Relaxed structures from a DFT study of an O vacancy near the interface of monoclinic HfO2(001) on amorphous SiO2

They can include metastable forms and reference structures, such as a clean host or a free molecule. Learned potentials proposed many of the starting structures, and made any amorphous part.

A reaction's end (H2Hf50O178Si39), relaxed in r2SCAN:
269
Lattice="11.4649 0 0 0.1224 11.5557 0 0 0 26.6217" pbc="T T T"
O 10.497 1.852 0.109
O 0.542 4.094 0.06
O 2.905 8.652 0.148
O 7.946 8.848 0.122
O 3.46 11.332 0.101
O 1.182 6.746 0.229
O 6.157 4.169 0.29
O 2.793 2.308 0.514
O 9.657 5.314 0.54
O 7.47 0.258 0.629
O 0.604 9.327 0.553
Hf 5.695 11.417 0.673
O 5.461 7.007 0.805
Hf 3.547 6.783 1.003
Hf 10.005 9.033 0.994
Hf 0.788 2.248 1.226
Hf 7.759 4.511 1.236
Hf 9.136 0.806 1.413
Hf 4.735 3.198 1.372
Hf 0.14 5.597 1.594
Hf 2.424 10.12 1.583
Hf 6.829 8.013 1.692
O 1.206 0.335 1.792
O 8.309 2.704 1.798
O 3.615 4.89 1.761
O 5.846 9.748 1.89
O 10.641 7.372 2.015
O 5.483 1.461 2.35
O 10.142 10.709 2.418
O 0.923 3.788 2.548
O 7.76 6.184 2.464
O 3.304 8.373 2.61
O 10.82 1.767 2.739
O 8.622 8.693 2.738
O 6.3 4.045 2.81
O 1.703 6.294 2.819
O 3.864 10.984 2.808
O 3.558 2.863 3.242
O 10.349 5.142 3.248
O 8.159 0.583 3.303
O 1.255 9.758 3.295
O 5.916 7.612 3.525
Hf 0.216 0.022 3.667
Hf 7.145 2.318 3.68
Hf 2.633 4.63 3.702
Hf 9.505 6.992 3.722
Hf 4.846 9.37 3.773
Hf 3.98 1.071 4.043
Hf 1.786 7.951 4.149
Hf 8.675 10.323 4.116
Hf 10.869 3.37 4.156
Hf 6.33 5.705 4.17
O 1.943 0.797 4.426
O 8.858 3.08 4.479
O 4.33 5.428 4.465
O 6.663 10.066 4.46
O 11.237 7.58 4.58
O 5.875 1.333 5.035
O 1.321 3.653 5.102
O 8.229 5.949 5.113
O 10.561 10.569 5.076
O 3.661 8.267 5.188
O 11.148 1.486 5.331
O 6.597 3.795 5.367
O 2.073 6.102 5.409
O 8.961 8.408 5.391
O 4.38 10.739 5.379
O 3.601 2.047 5.922
O 1.373 9.002 5.937
O 10.505 4.393 5.966
O 8.29 11.288 5.963
O 5.97 6.59 6.069
Hf 1.592 1.749 6.291
Hf 8.48 4.074 6.329
Hf 6.286 10.975 6.316
Hf 3.939 6.378 6.376
Hf 10.861 8.649 6.359
Hf 9.912 0.437 6.728
Hf 5.329 2.755 6.713
Hf 0.781 5.094 6.775
Hf 7.707 7.371 6.796
Hf 3.111 9.675 6.776
O 8.935 2.228 7.077
O 4.346 4.526 7.107
O 6.706 9.138 7.104
O 2.15 11.468 7.081
O 11.342 6.898 7.243
O 6.213 1.058 7.66
O 1.654 3.379 7.705
O 10.895 10.287 7.701
O 8.591 5.672 7.752
O 4.016 7.971 7.788
O 0.101 1.313 7.917
O 7.017 3.651 7.957
O 2.457 5.944 8.023
O 4.787 10.53 7.977
O 9.361 8.215 8.071
O 2.001 9.309 8.537
O 8.878 0.124 8.578
O 4.29 2.432 8.568
O 11.185 4.774 8.602
O 6.689 7.073 8.685
Hf 7.9 1.904 8.886
Hf 3.329 4.221 8.944
Hf 1.062 11.128 8.904
Hf 5.68 8.831 8.972
Hf 10.256 6.55 9.08
Hf 4.705 0.602 9.326
Hf 0.133 2.932 9.334
Hf 7.137 5.231 9.391
Hf 2.541 7.562 9.448
Hf 9.412 9.855 9.414
O 2.691 0.224 9.72
O 9.608 2.594 9.744
O 7.403 9.581 9.73
O 5.113 4.934 9.77
O 0.557 7.128 9.984
O 6.612 0.852 10.242
O 2.035 3.144 10.287
O 11.304 10.117 10.335
O 8.972 5.487 10.365
O 4.452 7.744 10.403
O 0.373 1.05 10.472
O 7.323 3.344 10.509
O 2.841 5.587 10.594
O 5.116 10.21 10.594
O 9.745 7.99 10.804
O 4.324 1.527 11.136
O 2.182 8.823 11.125
O 11.261 3.936 11.191
O 9.018 10.873 11.205
Hf 2.269 1.308 11.457
O 6.749 6.134 11.485
Hf 9.187 3.664 11.573
Hf 4.764 5.879 11.571
Hf 7.048 10.475 11.624
Hf 0.208 8.253 11.725
Hf 6.194 2.201 11.823
Hf 10.619 0.09 11.934
Hf 1.543 4.59 11.989
Hf 3.889 9.361 12.025
O 5.092 3.89 12.403
Hf 8.425 7.045 12.355
O 7.489 8.772 12.405
O 9.732 1.889 12.507
O 2.842 11.078 12.483
O 1.546 6.828 12.569
O 7.193 0.655 12.826
O 2.588 2.918 12.806
O 0.836 0.793 12.949
O 0.183 10.028 12.918
O 7.716 2.967 13.018
O 9.355 5.049 13.021
O 4.138 7.533 12.97
O 5.377 10.558 13.134
O 3.331 5.254 13.201
O 10.548 7.152 13.198
Si 4.032 3.246 13.496
Si 8.448 1.521 13.611
O 4.868 1.726 13.608
O 0.467 4.785 13.619
Si 2.815 6.747 13.58
Si 1.531 10.862 13.559
O 9.413 0.068 13.805
Si 10.602 5.622 13.912
O 2.286 9.281 13.93
Si 5.095 0.186 14.244
O 8.051 6.912 14.336
H 9.217 10.884 14.332
O 3.977 3.641 15.019
O 2.484 7.073 15.131
O 3.947 11.407 15.14
O 1.465 11.315 15.16
O 6.259 0.256 15.347
O 8.226 1.815 15.25
Si 1.909 8.578 15.382
O 10.398 5.375 15.501
O 0.326 8.584 15.664
O 9.149 8.889 15.661
H 10.638 10.861 15.66
Si 8.206 7.551 15.79
Si 2.75 11.033 16.118
Si 6.96 1.44 16.202
Si 10.548 9.514 16.182
O 6.76 7.914 16.389
O 5.981 2.725 16.47
Si 4.599 3.574 16.489
O 2.686 9.448 16.502
O 4.76 5.12 16.916
O 8.847 6.644 17
Si 10.166 5.718 17.062
O 3.437 2.892 17.37
O 2.769 0.294 17.471
O 11.467 6.535 17.588
O 4.542 7.707 17.611
O 7.259 0.79 17.665
Si 6.036 8.35 17.751
O 10.565 9.629 17.789
O 6.247 9.947 17.828
Si 4.124 6.176 17.968
O 2.529 6.045 18.104
O 9.982 4.507 18.163
Si 2.892 1.689 18.271
Si 7.069 11.08 18.652
O 1.398 1.991 18.77
Si 1.085 6.31 18.766
Si 10.14 10.418 19.129
O 10.799 0.283 19.211
O 6.59 7.757 19.174
O 8.526 10.596 19.204
O 4.831 5.788 19.369
O 3.957 1.536 19.453
Si 10.634 4.271 19.664
O 0.603 5.039 19.652
O 1.131 7.634 19.673
Si 0.296 1.437 19.818
O 6.064 11.393 19.886
O 10.817 2.72 20.078
Si 6.075 6.523 20.085
O 7.309 5.518 20.302
O 10.703 9.47 20.318
O 1.86 9.992 20.477
Si 4.806 0.761 20.575
Si 0.708 8.844 20.623
O 9.728 4.884 20.859
O 1.117 0.887 21.126
O 5.695 1.826 21.384
Si 8.27 5.035 21.51
Si 2.198 11.179 21.543
O 3.792 11.542 21.475
O 5.482 6.924 21.551
O 5.17 4.282 21.981
O 7.681 3.607 22.073
O 0.662 8.367 22.169
Si 6.167 3.045 22.303
Si 5.022 5.775 22.601
O 8.279 6.179 22.684
O 1.744 10.604 23.015
O 3.537 5.913 23.158
Si 0.803 9.323 23.46
O 6.009 2.461 23.818
O 6.001 5.841 23.89
Si 7.402 6.603 23.999
O 10.822 9.806 23.977
O 10.146 0.698 24.333
O 7.135 8.169 24.26
O 11.246 2.992 24.422
O 1.718 4.689 24.37
O 8.312 10.404 24.503
O 3.513 1.436 24.582
Si 3.223 5.198 24.588
O 1.402 8.433 24.658
O 10.723 5.516 24.766
Si 9.839 10.76 24.813
Si 4.799 2.433 24.87
O 4.146 3.9 24.919
Si 0.341 4.368 25.072
Si 11.098 1.618 25.212
O 8.16 6.027 25.318
Si 7.294 9.416 25.299
O 1.129 1.072 25.686
O 5.961 10.208 25.71
O 3.457 6.212 25.766
Si 9.701 6.229 25.789
Si 2.765 1.098 25.983
O 10.15 7.741 26.017
Si 1.406 8.234 26.246
O 5.231 1.835 26.338
O 9.996 10.774 26.434

A reaction's end (H2Hf50O178Si39), relaxed in r2SCAN:
269
Lattice="11.4649 0 0 0.1224 11.5557 0 0 0 26.6217" pbc="T T T"
O 0.535 4.092 0.046
O 10.485 1.853 0.102
O 2.871 8.652 0.072
O 7.937 8.86 0.125
O 3.441 11.327 0.086
O 1.164 6.743 0.192
O 6.132 4.172 0.295
O 2.771 2.301 0.508
O 9.65 5.302 0.549
O 0.582 9.319 0.491
O 7.446 0.271 0.619
Hf 5.672 11.419 0.68
O 5.454 7.028 0.759
Hf 3.541 6.793 0.941
Hf 9.994 9.03 0.976
Hf 0.773 2.245 1.218
Hf 7.743 4.509 1.23
Hf 9.117 0.802 1.399
Hf 4.712 3.202 1.376
Hf 2.396 10.105 1.538
Hf 0.132 5.596 1.579
O 3.598 4.91 1.744
Hf 6.82 8.005 1.682
O 1.18 0.322 1.772
O 8.299 2.705 1.803
O 5.849 9.746 1.89
O 10.634 7.372 2.008
O 5.465 1.46 2.357
O 10.125 10.704 2.402
O 0.909 3.786 2.539
O 7.744 6.178 2.461
O 3.284 8.37 2.558
O 10.809 1.761 2.741
O 8.612 8.682 2.735
O 6.289 4.039 2.817
O 1.674 6.29 2.819
O 3.845 10.979 2.776
O 3.54 2.868 3.232
O 10.332 5.133 3.24
O 8.137 0.573 3.286
O 1.236 9.745 3.268
O 5.886 7.598 3.501
Hf 0.207 0.014 3.654
Hf 7.138 2.312 3.68
Hf 2.616 4.634 3.694
Hf 9.495 6.983 3.716
Hf 4.829 9.367 3.744
Hf 3.968 1.066 4.024
Hf 1.766 7.946 4.127
Hf 8.666 10.318 4.102
Hf 10.857 3.367 4.153
Hf 6.316 5.703 4.17
O 1.93 0.802 4.405
O 8.851 3.052 4.505
O 4.318 5.412 4.468
O 6.652 10.045 4.458
O 11.224 7.566 4.578
O 5.862 1.329 5.03
O 1.306 3.648 5.097
O 8.219 5.941 5.117
O 10.548 10.561 5.058
O 3.641 8.261 5.156
O 11.143 1.479 5.345
O 4.368 10.735 5.349
O 6.596 3.795 5.382
O 2.058 6.091 5.414
O 8.95 8.4 5.393
O 3.591 2.047 5.909
O 1.359 8.981 5.926
O 8.279 11.311 5.938
O 10.494 4.396 5.965
O 5.956 6.603 6.058
Hf 1.587 1.744 6.285
Hf 8.476 4.066 6.346
Hf 6.277 10.969 6.296
Hf 3.924 6.371 6.374
Hf 10.85 8.631 6.357
Hf 9.905 0.422 6.723
Hf 5.315 2.759 6.709
Hf 3.103 9.661 6.745
Hf 0.77 5.078 6.783
Hf 7.698 7.359 6.796
O 2.121 11.446 7.036
O 8.973 2.244 7.138
O 4.35 4.539 7.121
O 6.714 9.138 7.109
O 11.323 6.876 7.259
O 6.211 1.056 7.655
O 1.644 3.365 7.703
O 10.881 10.28 7.671
O 8.574 5.664 7.771
O 4.001 7.965 7.769
O 4.775 10.528 7.935
O 0.096 1.295 7.96
O 7.016 3.636 7.988
O 2.437 5.932 8.041
O 9.349 8.201 8.073
O 8.832 0.086 8.549
O 4.287 2.446 8.542
O 2.003 9.307 8.523
O 11.152 4.727 8.626
O 6.667 7.053 8.69
Hf 7.908 1.882 8.906
Hf 1.085 11.116 8.885
Hf 3.32 4.223 8.966
Hf 5.659 8.82 8.951
Hf 10.24 6.532 9.095
Hf 4.704 0.604 9.274
Hf 0.156 2.91 9.363
Hf 7.109 5.22 9.423
Hf 9.379 9.836 9.4
Hf 2.489 7.556 9.467
O 2.698 0.289 9.639
O 7.385 9.546 9.747
O 5.1 4.92 9.826
O 9.634 2.427 9.888
O 0.52 7.114 9.983
O 6.59 0.844 10.251
O 2.016 3.195 10.287
O 11.267 10.151 10.263
O 8.972 5.395 10.394
O 4.422 7.749 10.395
O 7.332 3.309 10.53
O 5.114 10.233 10.529
O 0.467 1.034 10.56
O 2.833 5.609 10.624
O 9.708 7.95 10.802
O 4.31 1.614 11.059
O 2.105 8.821 11.131
O 11.236 3.876 11.248
O 8.965 10.919 11.197
Hf 2.33 1.217 11.52
O 6.731 6.124 11.519
Hf 9.201 3.653 11.589
Hf 4.725 5.921 11.61
Hf 7.035 10.458 11.626
Hf 10.624 0.071 11.812
Hf 6.118 2.203 11.786
Hf 0.144 8.264 11.786
Hf 3.844 9.447 11.935
Hf 1.534 4.593 12.013
O 2.954 11.119 12.3
O 5.014 3.879 12.426
Hf 8.412 7.045 12.415
O 7.472 8.756 12.406
O 1.488 6.831 12.58
O 9.615 1.688 12.793
O 2.526 2.888 12.828
O 11.045 9.925 12.841
O 7.193 0.674 12.873
O 4.018 7.649 13.004
O 7.585 3.091 13.059
O 9.358 4.966 13.086
O 5.399 10.542 13.098
O 0.566 0.512 13.237
O 3.303 5.311 13.246
O 10.519 7.09 13.225
Si 3.98 3.189 13.512
O 4.802 1.673 13.563
Si 8.22 1.717 13.637
Si 2.743 6.8 13.604
O 0.47 4.762 13.652
Si 10.596 5.577 13.969
O 1.641 9.483 14.14
Si 4.958 0.123 14.216
Si 0.543 10.806 14.305
O 8.109 6.93 14.386
O 3.89 3.536 15.043
O 3.737 11.28 14.951
O 2.369 7.181 15.127
O 8.191 1.619 15.261
O 6.057 0.239 15.387
Si 1.709 8.611 15.538
O 9.103 9.093 15.504
O 10.397 5.355 15.559
O 1.189 0.003 15.673
Si 8.316 7.687 15.787
Si 10.541 9.767 15.866
O 0.184 8.533 16.056
Si 6.856 1.355 16.225
Si 2.753 11.064 16.201
H 10.081 2.085 16.286
H 0.027 1.52 16.415
O 6.012 2.734 16.393
O 6.856 7.915 16.424
Si 4.614 3.57 16.472
O 2.648 9.466 16.549
O 10.91 2.213 16.754
O 4.824 5.134 16.78
O 9.101 6.915 17.007
Si 10.287 5.821 17.11
O 10.373 10.477 17.319
O 3.225 0.296 17.467
O 3.546 2.938 17.487
O 0.23 6.466 17.577
O 4.622 7.671 17.632
O 7.185 0.771 17.688
Si 6.109 8.325 17.777
Si 4.258 6.117 17.939
O 6.258 9.923 17.863
O 2.688 5.927 18.164
Si 3.061 1.656 18.326
O 9.988 4.709 18.29
O 1.519 1.777 18.736
Si 7.07 11.05 18.692
Si 1.258 6.294 18.8
Si 10.152 10.579 18.91
O 6.684 7.729 19.189
O 8.546 10.61 19.206
O 5.057 5.652 19.264
O 10.78 0.34 19.446
O 4.055 1.603 19.579
Si 10.719 4.359 19.727
O 1.402 7.652 19.652
O 10.834 9.329 19.703
Si 0.384 1.471 19.85
O 0.691 5.117 19.752
O 6.081 11.345 19.937
O 10.983 2.807 20.05
Si 6.193 6.463 20.067
O 7.445 5.506 20.357
Si 0.758 8.898 20.427
O 1.855 10.106 20.419
Si 4.871 0.741 20.66
O 9.838 4.868 20.997
O 1.206 0.983 21.193
O 5.82 1.741 21.49
O 5.493 6.851 21.491
O 3.834 11.524 21.53
Si 8.362 5.024 21.595
Si 2.224 11.22 21.555
O 5.224 4.219 21.969
O 0.491 8.52 21.992
O 7.748 3.603 22.155
Si 6.241 3.016 22.358
Si 5.039 5.72 22.558
O 8.316 6.18 22.758
O 1.741 10.585 22.994
O 3.543 5.85 23.093
Si 0.738 9.333 23.371
O 6.043 2.487 23.888
O 5.99 5.825 23.867
Si 7.382 6.592 24.032
O 10.784 9.829 23.95
O 10.11 0.713 24.331
O 1.688 4.722 24.347
O 7.105 8.158 24.286
O 11.245 2.989 24.409
Si 3.208 5.192 24.545
O 8.278 10.406 24.498
O 3.517 1.431 24.58
O 1.319 8.391 24.561
O 10.677 5.495 24.762
Si 9.805 10.771 24.8
Si 4.792 2.438 24.887
O 4.112 3.893 24.921
Si 0.323 4.37 25.058
Si 11.084 1.619 25.201
Si 7.269 9.419 25.304
O 8.111 6.016 25.373
O 1.114 1.065 25.668
O 3.452 6.232 25.702
O 5.937 10.207 25.72
Si 9.671 6.213 25.796
Si 2.749 1.095 25.97
O 10.121 7.726 26.008
Si 1.373 8.223 26.165
O 5.204 1.839 26.36
O 9.968 10.777 26.422

A reaction's end (H2Hf50O178Si39), relaxed in r2SCAN:
269
Lattice="11.4649 0 0 0.1224 11.5557 0 0 0 26.6217" pbc="T T T"
O 10.501 1.832 0.118
O 0.506 4.087 0.071
O 2.873 8.65 0.074
O 7.933 8.811 0.087
O 3.446 11.333 0.072
O 1.166 6.742 0.214
O 6.192 4.176 0.308
O 2.784 2.31 0.502
O 9.631 5.339 0.491
O 0.588 9.325 0.496
O 7.461 0.254 0.628
Hf 5.689 11.406 0.674
O 5.449 7.03 0.755
Hf 3.539 6.798 0.969
Hf 9.995 9.03 0.97
Hf 0.789 2.253 1.229
Hf 7.789 4.505 1.257
Hf 9.131 0.796 1.409
Hf 4.75 3.209 1.383
Hf 2.412 10.114 1.534
Hf 0.132 5.601 1.586
Hf 6.826 7.996 1.672
O 1.198 0.33 1.766
O 8.33 2.7 1.817
O 3.632 4.913 1.756
O 5.869 9.743 1.885
O 10.636 7.374 1.999
O 5.489 1.468 2.366
O 10.143 10.705 2.402
O 7.758 6.188 2.467
O 0.924 3.796 2.55
O 3.3 8.381 2.559
O 10.83 1.768 2.748
O 8.619 8.693 2.719
O 6.311 4.04 2.831
O 1.694 6.295 2.814
O 3.87 10.992 2.762
O 3.557 2.876 3.222
O 10.323 5.136 3.221
O 8.155 0.581 3.29
O 1.258 9.759 3.263
O 5.895 7.604 3.495
Hf 0.234 0.028 3.655
Hf 7.164 2.32 3.695
Hf 2.641 4.643 3.698
Hf 9.508 7.002 3.713
Hf 4.854 9.382 3.742
Hf 3.993 1.079 4.022
Hf 1.789 7.961 4.127
Hf 8.686 10.326 4.1
Hf 10.877 3.38 4.16
Hf 6.335 5.716 4.177
O 1.956 0.818 4.406
O 8.873 3.069 4.513
O 4.339 5.417 4.483
O 6.672 10.059 4.459
O 11.244 7.585 4.566
O 5.885 1.348 5.037
O 10.569 10.585 5.049
O 1.33 3.673 5.101
O 8.24 5.965 5.117
O 3.665 8.286 5.151
O 11.172 1.507 5.339
O 4.392 10.764 5.338
O 6.623 3.82 5.395
O 2.084 6.119 5.42
O 8.972 8.425 5.375
O 3.618 2.092 5.899
O 1.384 9.018 5.911
O 8.302 11.34 5.926
O 10.521 4.427 5.96
O 5.979 6.638 6.053
Hf 1.614 1.784 6.286
Hf 10.875 8.664 6.346
Hf 6.301 11.008 6.294
Hf 8.502 4.1 6.354
Hf 3.949 6.404 6.381
Hf 9.926 0.459 6.712
Hf 5.336 2.793 6.719
Hf 3.13 9.697 6.737
Hf 0.795 5.11 6.791
Hf 7.725 7.388 6.791
O 2.17 11.495 7.043
O 8.999 2.282 7.136
O 6.754 9.175 7.108
O 4.4 4.585 7.15
O 11.347 6.907 7.242
O 6.24 1.099 7.66
O 1.681 3.403 7.711
O 10.91 10.324 7.651
O 8.603 5.703 7.768
O 4.034 8.011 7.757
O 0.129 1.341 7.944
O 4.811 10.573 7.923
O 7.048 3.677 8.006
O 9.38 8.244 8.042
O 2.475 5.97 8.052
O 8.848 0.128 8.521
O 4.302 2.484 8.542
O 2.026 9.345 8.497
O 11.184 4.764 8.628
O 6.69 7.083 8.683
Hf 7.95 1.928 8.915
Hf 5.702 8.863 8.937
Hf 1.123 11.166 8.878
Hf 3.362 4.269 8.988
Hf 10.261 6.573 9.086
Hf 4.747 0.652 9.285
Hf 0.198 2.95 9.371
Hf 7.133 5.261 9.44
Hf 9.417 9.884 9.366
Hf 2.515 7.615 9.457
O 2.753 0.282 9.679
O 7.436 9.562 9.761
O 9.674 2.498 9.875
O 5.128 4.944 9.891
O 0.553 7.167 9.939
O 11.294 10.178 10.219
O 6.629 0.904 10.261
O 2.061 3.236 10.3
O 8.993 5.431 10.391
O 4.457 7.801 10.37
O 0.503 1.044 10.516
O 7.367 3.355 10.545
O 5.191 10.305 10.491
O 2.863 5.674 10.658
O 9.715 7.978 10.752
O 4.36 1.69 11.072
O 2.135 8.932 11.096
O 9.015 11.049 11.132
O 11.297 3.934 11.266
Hf 2.355 1.279 11.521
O 6.746 6.211 11.548
Hf 9.257 3.7 11.597
Hf 7.118 10.533 11.608
Hf 4.739 5.999 11.659
Hf 0.118 8.364 11.715
Hf 10.673 0.082 11.842
Hf 6.164 2.275 11.803
Hf 3.89 9.556 11.854
Hf 1.593 4.672 12.041
O 3.064 11.21 12.387
O 5.033 3.925 12.543
Hf 8.417 7.106 12.466
O 7.63 8.874 12.464
O 1.471 7.009 12.584
O 11.03 9.957 12.736
O 9.658 1.756 12.782
O 2.574 2.984 12.835
O 7.245 0.759 12.886
O 4.065 7.813 12.953
O 0.809 0.882 13.062
O 7.636 3.17 13.059
O 9.414 5.021 13.094
O 5.509 10.57 13.051
O 10.479 7.189 13.246
O 3.305 5.533 13.309
O 4.761 1.629 13.619
Si 4.014 3.143 13.571
Si 2.746 7.046 13.576
Si 8.278 1.803 13.66
O 0.529 4.891 13.664
Si 10.636 5.679 13.956
Si 5.048 0.075 14.223
O 7.989 6.89 14.427
O 1.387 10.192 14.435
Si 0.821 0.221 14.535
H 9.767 10.004 14.889
O 2.372 7.743 14.99
O 10.786 0.528 15.067
O 3.849 3.544 15.084
O 4.009 10.937 15.087
O 8.182 1.797 15.287
O 6.147 0.327 15.365
O 10.484 5.472 15.555
Si 1.559 9.038 15.559
O 1.84 0.788 15.677
H 10.587 0.426 16.003
Si 7.988 7.136 16.008
O 0.097 8.569 16.018
Si 10.134 9.345 16.129
Si 6.861 1.476 16.229
Si 3.014 11.259 16.308
O 5.957 2.821 16.465
Si 4.551 3.663 16.521
O 6.519 7.569 16.487
O 8.976 8.322 16.508
O 2.345 9.838 16.747
O 4.641 5.254 16.782
O 8.484 5.917 16.995
Si 10.053 5.519 17.113
O 10.281 10.433 17.344
O 3.585 0.415 17.572
O 3.511 3.058 17.593
O 7.171 0.798 17.664
O 4.34 7.807 17.683
O 11.123 6.549 17.806
Si 5.904 8.29 17.782
O 6.304 9.856 17.752
O 2.341 6.068 17.904
Si 3.949 6.232 17.892
O 10.141 4.221 18.121
Si 3.124 1.734 18.414
Si 7.01 11.047 18.613
O 1.54 1.66 18.722
Si 0.972 6.334 18.737
Si 10.072 10.585 18.951
O 6.444 7.705 19.208
O 8.469 10.651 19.227
O 4.66 5.748 19.272
O 10.761 0.356 19.375
O 1.233 7.633 19.638
Si 10.715 4.206 19.668
O 0.627 5.066 19.684
O 4 1.748 19.754
O 10.739 9.371 19.795
O 5.949 11.342 19.796
Si 0.429 1.387 19.881
Si 5.933 6.409 20.029
O 11.079 2.734 20.186
O 7.174 5.394 20.221
O 1.828 10.028 20.429
Si 0.673 8.88 20.463
Si 4.849 0.728 20.669
O 9.658 4.828 20.728
O 1.219 0.88 21.213
Si 8.212 5 21.407
O 5.865 1.625 21.534
O 5.366 6.777 21.504
O 3.844 11.436 21.508
Si 2.245 11.122 21.567
O 5.161 4.125 21.997
O 0.446 8.481 22.024
O 7.703 3.582 22.065
Si 6.229 2.955 22.356
O 8.221 6.197 22.534
Si 4.994 5.636 22.584
O 1.78 10.503 23.01
O 3.516 5.779 23.15
Si 0.737 9.29 23.398
O 6.012 5.783 23.833
O 6.083 2.459 23.901
Si 7.393 6.595 23.896
O 10.802 9.833 23.966
O 7.092 8.152 24.208
O 10.104 0.706 24.337
O 11.167 3.002 24.434
O 1.743 4.553 24.41
O 8.285 10.38 24.484
O 3.551 1.443 24.585
Si 3.223 5.133 24.611
O 1.313 8.344 24.576
O 10.787 5.551 24.749
Si 9.803 10.763 24.805
Si 4.84 2.422 24.912
O 4.198 3.89 24.994
Si 0.329 4.348 25.079
Si 11.074 1.615 25.209
O 8.21 6.029 25.175
Si 7.266 9.384 25.271
O 1.126 1.088 25.638
O 3.424 6.209 25.736
Si 9.71 6.245 25.733
O 5.949 10.191 25.709
Si 2.756 1.107 25.964
O 10.153 7.756 25.986
Si 1.372 8.216 26.183
O 5.246 1.826 26.381
O 9.962 10.772 26.424
